Relaxed structures from a DFT study of a free-standing 1.16 nm thick (100) film of Ir (Fm-3m); 6 atomic layers, with 6.7 N atoms/nm² adsorbed in an ordered layer on the top face

They can include metastable forms, forms that only their symmetry keeps from distorting, and reference structures, such as a clean host or a free molecule. Many lattices were held, and may come from another functional.

A film (12 Ir and 1 N atoms), relaxed in PBEsol:
13
Lattice="2.724 2.724 0 -2.724 2.724 0 0 0 24.6" pbc="T T F"
Ir -1.357 1.363 7.606
Ir -1.357 4.087 7.606
Ir -2.72 2.725 9.417
Ir 0.004 2.725 9.408
Ir -1.359 1.362 11.339
Ir -1.359 4.086 11.339
Ir -2.722 2.724 13.236
Ir 0.001 2.724 13.264
Ir 1.36 1.361 15.166
Ir 1.36 4.085 15.166
Ir -0.007 2.723 16.96
Ir 2.718 2.723 17.179
N 2.67 2.727 18.872

A film (12 Ir and 1 N atoms), relaxed in PBEsol:
13
Lattice="2.724 2.724 0 -2.724 2.724 0 0 0 24.6" pbc="T T F"
Ir 1.343 1.363 7.607
Ir 1.343 4.087 7.604
Ir -0.019 2.725 9.409
Ir 2.705 2.725 9.409
Ir 1.343 1.363 11.333
Ir 1.343 4.087 11.332
Ir -0.019 2.725 13.266
Ir 2.705 2.725 13.266
Ir 1.343 1.363 15.117
Ir 1.343 4.087 15.126
Ir -0.019 2.725 17.105
Ir 2.705 2.725 17.105
N 1.343 1.363 17.914

A film (12 Ir and 1 N atoms), relaxed in r2SCAN:
13
Lattice="2.724 2.724 0 -2.724 2.724 0 0 0 24.6" pbc="T T F"
Ir 1.343 1.363 7.555
Ir 1.343 4.087 7.556
Ir -0.019 2.725 9.377
Ir 2.705 2.725 9.377
Ir 1.343 1.363 11.318
Ir 1.343 4.087 11.319
Ir -0.019 2.725 13.267
Ir 2.705 2.725 13.267
Ir 1.343 1.363 15.141
Ir 1.343 4.087 15.15
Ir -0.019 2.725 17.141
Ir 2.705 2.725 17.141
N 1.343 1.363 17.983

A film (12 Ir and 1 N atoms), relaxed in PBEsol:
13
Lattice="2.724 2.724 0 -2.724 2.724 0 0 0 24.6" pbc="T T F"
Ir -1.334 4.032 7.645
Ir 1.382 4.032 7.645
Ir 0.024 2.667 9.449
Ir 0.024 5.397 9.449
Ir -1.343 4.032 11.374
Ir 1.391 4.032 11.374
Ir 0.024 2.68 13.297
Ir 0.024 5.383 13.297
Ir -1.315 4.032 15.188
Ir 1.362 4.032 15.188
Ir 0.024 2.727 17.111
Ir 0.024 5.337 17.111
N 0.024 1.308 18.303

A film (12 Ir and 1 N atoms), relaxed in r2SCAN:
13
Lattice="2.724 2.724 0 -2.724 2.724 0 0 0 24.6" pbc="T T F"
Ir -1.335 4.032 7.599
Ir 1.382 4.032 7.599
Ir 0.024 2.666 9.419
Ir 0.024 5.398 9.419
Ir -1.344 4.032 11.362
Ir 1.391 4.032 11.362
Ir 0.024 2.681 13.301
Ir 0.024 5.383 13.301
Ir -1.314 4.032 15.208
Ir 1.362 4.032 15.208
Ir 0.024 2.722 17.152
Ir 0.024 5.342 17.152
N 0.024 1.308 18.348
